Relaxed structures from a DFT study of these cases:
- Cu in place of one Ir atom in the top plane of the Ir(111) surface
- Cu in place of one Ir atom 2.2 Å below the Ir(111) surface
- Cu in place of one Ir atom 4.4 Å below the Ir(111) surface

They can include metastable forms, forms that only their symmetry keeps from distorting, and reference structures, such as a clean host or a free molecule. Many lattices were held, and may come from another functional. Learned potentials proposed many of the starting structures, and made any amorphous part.

A slab (1 Cu and 53 Ir atoms), relaxed in rev-vdW-DF2 with the first 18 atoms held:
54
Lattice="8.1915 0 0 -4.0958 7.0941 0 0 0 24.6" pbc="T T F"
Ir 1.365 0.788 5.5
Ir 4.096 0.788 5.5
Ir 6.826 0.788 5.5
Ir 0 3.153 5.5
Ir 2.731 3.153 5.5
Ir 5.461 3.153 5.5
Ir -1.365 5.518 5.5
Ir 1.365 5.518 5.5
Ir 4.096 5.518 5.5
Ir 0 0 7.73
Ir 2.731 0 7.73
Ir 5.461 0 7.73
Ir -1.365 2.365 7.73
Ir 1.365 2.365 7.73
Ir 4.096 2.365 7.73
Ir -2.73 4.729 7.73
Ir 0 4.729 7.73
Ir 2.73 4.729 7.73
Ir 0.001 1.575 9.935
Ir 2.731 1.576 9.941
Ir 5.46 1.575 9.935
Ir 1.367 3.941 9.935
Ir 4.094 3.941 9.935
Ir -2.731 6.308 9.935
Ir 0.001 6.308 9.935
Ir 2.731 6.306 9.939
Ir -1.365 3.941 9.963
Ir 1.362 0.786 12.171
Ir 4.1 0.786 12.171
Ir 6.827 0.792 12.167
Ir 5.457 3.15 12.173
Ir 0.005 3.15 12.173
Ir 2.731 3.157 12.171
Ir -1.365 5.522 12.172
Ir 1.363 5.516 12.167
Ir 4.1 5.515 12.167
Ir 0.008 0.004 14.39
Ir 2.731 0.019 14.39
Ir 5.454 0.004 14.39
Ir -1.365 2.372 14.376
Ir 1.382 2.354 14.39
Ir 4.079 2.354 14.39
Ir -2.722 4.724 14.376
Ir -0.006 4.725 14.377
Ir 2.732 4.72 14.39
Ir -0.023 1.57 16.557
Ir 5.488 1.57 16.557
Ir -1.363 3.939 16.563
Ir 1.359 3.964 16.557
Ir 4.106 3.964 16.556
Ir -2.745 6.285 16.556
Ir 0.018 6.285 16.557
Ir 2.732 6.305 16.584
Cu 2.732 1.575 16.657

A slab (1 Cu and 53 Ir atoms), relaxed in rev-vdW-DF2 with the first 18 atoms held:
54
Lattice="8.1915 0 0 -4.0958 7.0941 0 0 0 24.6" pbc="T T F"
Ir 1.365 0.788 5.5
Ir 4.096 0.788 5.5
Ir 6.826 0.788 5.5
Ir 0 3.153 5.5
Ir 2.731 3.153 5.5
Ir 5.461 3.153 5.5
Ir -1.365 5.518 5.5
Ir 1.365 5.518 5.5
Ir 4.096 5.518 5.5
Ir 0 0 7.73
Ir 2.731 0 7.73
Ir 5.461 0 7.73
Ir -1.365 2.365 7.73
Ir 1.365 2.365 7.73
Ir 4.096 2.365 7.73
Ir -2.73 4.729 7.73
Ir 0 4.729 7.73
Ir 2.73 4.729 7.73
Ir -0.007 1.573 9.936
Ir 2.737 1.573 9.936
Ir 5.461 1.576 9.94
Ir -1.366 3.941 9.938
Ir 1.365 3.949 9.936
Ir 4.096 3.941 9.938
Ir -2.731 6.305 9.938
Ir 0 6.306 9.94
Ir 2.73 6.306 9.94
Ir 1.365 0.789 12.165
Ir 4.09 0.791 12.167
Ir 6.831 0.791 12.167
Ir 5.46 3.143 12.171
Ir 0 3.152 12.165
Ir 2.729 3.152 12.165
Ir -1.358 5.522 12.171
Ir 1.365 5.511 12.167
Ir 4.087 5.522 12.171
Cu 1.364 7.093 14.326
Ir -1.366 2.366 14.385
Ir 1.364 2.364 14.36
Ir 4.094 2.366 14.385
Ir -0.002 4.727 14.385
Ir 2.731 4.727 14.385
Ir 5.46 4.729 14.395
Ir -4.095 7.093 14.384
Ir -1.368 7.093 14.385
Ir -0.01 1.57 16.549
Ir 2.739 1.57 16.549
Ir 5.46 1.556 16.528
Ir 1.364 3.951 16.549
Ir 0.016 6.315 16.528
Ir 2.713 6.315 16.528
Ir -1.356 3.933 16.563
Ir 4.083 3.934 16.564
Ir -2.731 6.318 16.563

A slab (1 Cu and 53 Ir atoms), relaxed in rev-vdW-DF2 with the first 18 atoms held:
54
Lattice="8.1915 0 0 -4.0958 7.0941 0 0 0 24.6" pbc="T T F"
Ir 1.365 0.788 5.5
Ir 4.096 0.788 5.5
Ir 6.826 0.788 5.5
Ir 0 3.153 5.5
Ir 2.731 3.153 5.5
Ir 5.461 3.153 5.5
Ir -1.365 5.518 5.5
Ir 1.365 5.518 5.5
Ir 4.096 5.518 5.5
Ir 0 0 7.73
Ir 2.731 0 7.73
Ir 5.461 0 7.73
Ir -1.365 2.365 7.73
Ir 1.365 2.365 7.73
Ir 4.096 2.365 7.73
Ir -2.73 4.729 7.73
Ir 0 4.729 7.73
Ir 2.73 4.729 7.73
Ir -0.002 1.575 9.933
Ir 2.731 1.568 9.938
Ir 5.463 1.575 9.933
Ir -1.365 3.94 9.933
Ir 1.358 3.945 9.938
Ir 4.104 3.946 9.938
Ir -2.731 6.306 9.933
Ir 0 6.306 9.933
Ir 2.731 6.308 9.933
Ir 1.362 0.796 12.161
Ir 4.099 0.796 12.161
Ir 6.826 0.788 12.164
Ir 0.005 3.146 12.161
Ir 5.457 3.146 12.161
Ir 2.731 3.153 12.162
Cu -1.365 5.518 12.156
Ir 1.373 5.517 12.161
Ir 4.088 5.517 12.161
Ir -1.365 2.372 14.37
Ir 1.367 2.366 14.374
Ir 4.094 2.366 14.374
Ir -2.721 4.735 14.384
Ir -0.01 4.735 14.384
Ir 2.731 4.727 14.374
Ir -4.089 7.091 14.37
Ir -1.365 7.083 14.384
Ir 1.358 7.09 14.37
Ir -0.002 1.576 16.551
Ir 2.73 1.588 16.554
Ir 5.463 1.576 16.551
Ir -1.365 3.941 16.564
Ir 1.376 3.936 16.554
Ir 4.085 3.935 16.554
Ir -2.729 6.306 16.565
Ir -0.001 6.305 16.565
Ir 2.731 6.308 16.551
